Relaxed surfaces of MnNi5 (P2/m)

Miller indices refer to the conventional cell with roughly a = 4.3 Å, b = 2.5 Å, c = 12.2 Å, beta = 89.3°. A slab's termination, or an adsorbate's site, needn't be the most stable one. Unless it was free, the lattice is the bulk crystal's, which may come from another functional.

A (001) slab (2 Mn and 10 Ni atoms, net moment 13.7 μB), relaxed in RPBE with the first 4 atoms held:
12
Lattice="2.5935 0 0 0 4.3526 0 0 0 24.6709" pbc="T T F"
Ni 0 2.015 11.228
Ni 1.297 4.202 11.236
Ni 1.297 1.321 13.297
Mn 0 3.476 13.311
Ni 1.297 1.229 7.184
Ni 0 3.401 7.194
Ni 0 0.53 9.169
Ni 1.297 2.708 9.202
Mn 0 0.863 15.455
Ni 1.297 3.019 15.462
Ni 1.297 0.134 17.48
Ni 0 2.317 17.487

A (001) slab with C added as an adsorbate (1 C, 4 Mn and 20 Ni atoms, net moment 26.1 μB), relaxed in RPBE with the first 16 atoms held:
25
Lattice="2.5935 4.3526 0 -2.5935 4.3526 0 0 0 24.6709" pbc="T T F"
Ni 0 2.317 5.934
Ni -1.297 4.487 5.941
Ni 1.297 4.487 5.941
Ni 0 6.669 5.934
Mn 0 0.863 7.965
Ni -1.297 3.019 7.959
Ni 1.297 3.019 7.959
Mn 0 5.215 7.965
Mn 0 3.476 10.11
Ni -1.297 5.674 10.124
Ni 1.297 5.674 10.124
Mn 0 7.829 10.11
Ni 0 2.015 12.193
Ni -1.297 4.202 12.185
Ni 1.297 4.202 12.185
Ni 0 6.368 12.193
Ni -1.297 2.7 14.23
Ni 1.297 2.707 14.199
Ni 0 0.53 14.26
Ni 0 4.882 14.26
Ni 1.297 5.563 16.226
Ni -0.04 3.411 16.301
Ni -1.297 5.543 16.309
Ni 0.04 7.764 16.301
C 1.297 2.708 17.217

A (001) slab with C added as an adsorbate (1 C, 4 Mn and 20 Ni atoms, net moment 26.1 μB), relaxed in RPBE with the first 16 atoms held:
25
Lattice="2.5935 4.3526 0 -2.5935 4.3526 0 0 0 24.6709" pbc="T T F"
Ni 0 2.317 5.934
Ni -1.297 4.487 5.941
Ni 1.297 4.487 5.941
Ni 0 6.669 5.934
Mn 0 0.863 7.965
Ni -1.297 3.019 7.959
Ni 1.297 3.019 7.959
Mn 0 5.215 7.965
Mn 0 3.476 10.11
Ni -1.297 5.674 10.124
Ni 1.297 5.674 10.124
Mn 0 7.829 10.11
Ni 0 2.015 12.193
Ni -1.297 4.202 12.185
Ni 1.297 4.202 12.185
Ni 0 6.368 12.193
Ni 0 0.527 14.247
Ni -1.299 2.708 14.219
Ni 1.299 2.708 14.219
Ni 0 4.881 14.257
Ni 0 7.762 16.218
Ni 0 3.411 16.321
Ni -1.253 5.563 16.333
Ni 1.253 5.563 16.333
C 0 1.897 17.256

A (001) slab with C added as an adsorbate (1 C, 4 Mn and 20 Ni atoms, net moment 26.5 μB), relaxed in RPBE with the first 16 atoms held:
25
Lattice="2.5935 4.3526 0 -2.5935 4.3526 0 0 0 24.6709" pbc="T T F"
Ni 0 3.401 5.944
Ni -1.297 5.581 5.934
Ni 1.297 5.581 5.934
Ni 0 7.754 5.944
Ni 0 0.53 7.919
Ni 0 4.883 7.919
Ni -1.297 2.708 7.952
Ni 1.297 2.708 7.952
Ni 0 2.015 9.978
Ni -1.297 4.202 9.986
Ni 1.297 4.202 9.986
Ni 0 6.368 9.978
Ni -1.297 5.674 12.047
Ni 1.297 5.674 12.047
Mn 0 3.476 12.061
Mn 0 7.829 12.061
Mn 0.001 0.915 14.214
Ni -1.297 3.069 14.174
Ni 1.297 3.069 14.207
Mn -0.001 5.268 14.214
Ni 1.297 4.588 16.22
Ni 0.063 2.385 16.317
Ni -1.297 4.59 16.329
Ni -0.063 6.738 16.317
C -1.297 3.046 17.23

A (001) slab with O added as an adsorbate (4 Mn, 20 Ni and 1 O atoms, net moment 27.7 μB), relaxed in RPBE with the first 16 atoms held:
25
Lattice="2.5935 4.3526 0 -2.5935 4.3526 0 0 0 24.6709" pbc="T T F"
Ni 0 2.317 5.934
Ni -1.297 4.487 5.941
Ni 1.297 4.487 5.941
Ni 0 6.669 5.934
Mn 0 0.863 7.965
Ni -1.297 3.019 7.959
Ni 1.297 3.019 7.959
Mn 0 5.215 7.965
Mn 0 3.476 10.11
Ni -1.297 5.674 10.124
Ni 1.297 5.674 10.124
Mn 0 7.829 10.11
Ni 0 2.015 12.193
Ni -1.297 4.202 12.185
Ni 1.297 4.202 12.185
Ni 0 6.368 12.193
Ni 0 0.534 14.242
Ni -1.292 2.706 14.21
Ni 1.292 2.706 14.21
Ni 0 4.887 14.28
Ni 0 7.745 16.181
Ni 0 3.426 16.297
Ni -1.266 5.56 16.32
Ni 1.266 5.56 16.32
O 0 1.931 17.383

A (001) slab with O added as an adsorbate (4 Mn, 20 Ni and 1 O atoms, net moment 27.9 μB), relaxed in RPBE with the first 16 atoms held:
25
Lattice="2.5935 4.3526 0 -2.5935 4.3526 0 0 0 24.6709" pbc="T T F"
Ni 0 3.401 5.944
Ni -1.297 5.581 5.934
Ni 1.297 5.581 5.934
Ni 0 7.754 5.944
Ni 0 0.53 7.919
Ni 0 4.883 7.919
Ni -1.297 2.708 7.952
Ni 1.297 2.708 7.952
Ni 0 2.015 9.978
Ni -1.297 4.202 9.986
Ni 1.297 4.202 9.986
Ni 0 6.368 9.978
Ni -1.297 5.674 12.047
Ni 1.297 5.674 12.047
Mn 0 3.476 12.061
Mn 0 7.829 12.061
Mn -0.001 0.911 14.193
Ni -1.297 3.065 14.241
Ni 1.297 3.061 14.199
Mn 0.001 5.263 14.193
Ni 1.297 4.544 16.189
Ni -0.029 2.391 16.319
Ni -1.297 4.52 16.301
Ni 0.029 6.744 16.319
O -1.297 6.021 17.396

A (001) slab with O added as an adsorbate (4 Mn, 20 Ni and 1 O atoms, net moment 27.8 μB), relaxed in RPBE with the first 16 atoms held:
25
Lattice="2.5935 4.3526 0 -2.5935 4.3526 0 0 0 24.6709" pbc="T T F"
Ni 0 2.317 5.934
Ni -1.297 4.487 5.941
Ni 1.297 4.487 5.941
Ni 0 6.669 5.934
Mn 0 0.863 7.965
Ni -1.297 3.019 7.959
Ni 1.297 3.019 7.959
Mn 0 5.215 7.965
Mn 0 3.476 10.11
Ni -1.297 5.674 10.124
Ni 1.297 5.674 10.124
Mn 0 7.829 10.11
Ni 0 2.015 12.193
Ni -1.297 4.202 12.185
Ni 1.297 4.202 12.185
Ni 0 6.368 12.193
Ni -1.297 2.707 14.198
Ni 1.297 2.713 14.228
Ni -0.014 0.52 14.255
Ni 0.014 4.872 14.255
Ni -1.297 5.57 16.184
Ni 0.028 3.41 16.32
Ni 1.297 5.543 16.322
Ni -0.028 7.763 16.32
O -1.297 2.692 17.396
